Relaxed crystal structures

MgZn2TeSe2 (Cmc21), relaxed in r2SCAN+rVV10:
{"group": "Cmc2_1", "cell": {"a": 12.596, "b": 7.202, "c": 6.764}, "sites": [["Zn", "8b", 0.1767, 0.1565, 0], ["Mg", "4a", 0, 0.3089, 0.4658], ["Te", "4a", 0, 0.3143, 0.8761], ["Se", "8b", 0.1767, 0.1594, 0.3638]]}

MgZn2TeSe2 (P21), relaxed in r2SCAN+rVV10:
{"group": "P2_1", "cell": {"a": 7.175, "b": 6.832, "c": 7.205, "beta": 119.71}, "sites": [["Mg", "2a", 0.1481, 0, 0.1701], ["Zn", "2a", 0.1507, 0.5028, 0.4885], ["Zn", "2a", 0.4962, 0.0261, 0.8162], ["Te", "2a", 0.4891, 0.6419, 0.8286], ["Se", "2a", 0.1628, 0.142, 0.5068], ["Se", "2a", 0.1713, 0.6252, 0.1782]]}

Sr2MgSe3 (Cmc21), relaxed in r2SCAN+rVV10:
{"group": "Cmc2_1", "cell": {"a": 17.681, "b": 6.193, "c": 6.193}, "sites": [["Sr", "8b", 0.1658, 0.2468, 0], ["Mg", "4a", 0, 0.3116, 0.5517], ["Se", "4a", 0, 0.2715, 0.9733], ["Se", "8b", 0.1559, 0.251, 0.4984]]}

MgCd2TeSe2 (Cmc21), relaxed in r2SCAN+rVV10:
{"group": "Cmc2_1", "cell": {"a": 13.095, "b": 7.597, "c": 7.166}, "sites": [["Cd", "8b", 0.1729, 0.1609, 0], ["Mg", "4a", 0, 0.3135, 0.472], ["Te", "4a", 0, 0.3358, 0.859], ["Se", "8b", 0.1663, 0.1659, 0.3703]]}

MgZn2Se3 (Cmc21), relaxed in HSEsol:
{"group": "Cmc2_1", "cell": {"a": 12.167, "b": 7.019, "c": 6.606}, "sites": [["Zn", "8b", 0.1687, 0.1646, 0], ["Mg", "4a", 0, 0.3299, 0.4985], ["Se", "4a", 0, 0.3211, 0.8861], ["Se", "8b", 0.1728, 0.1608, 0.3703]]}
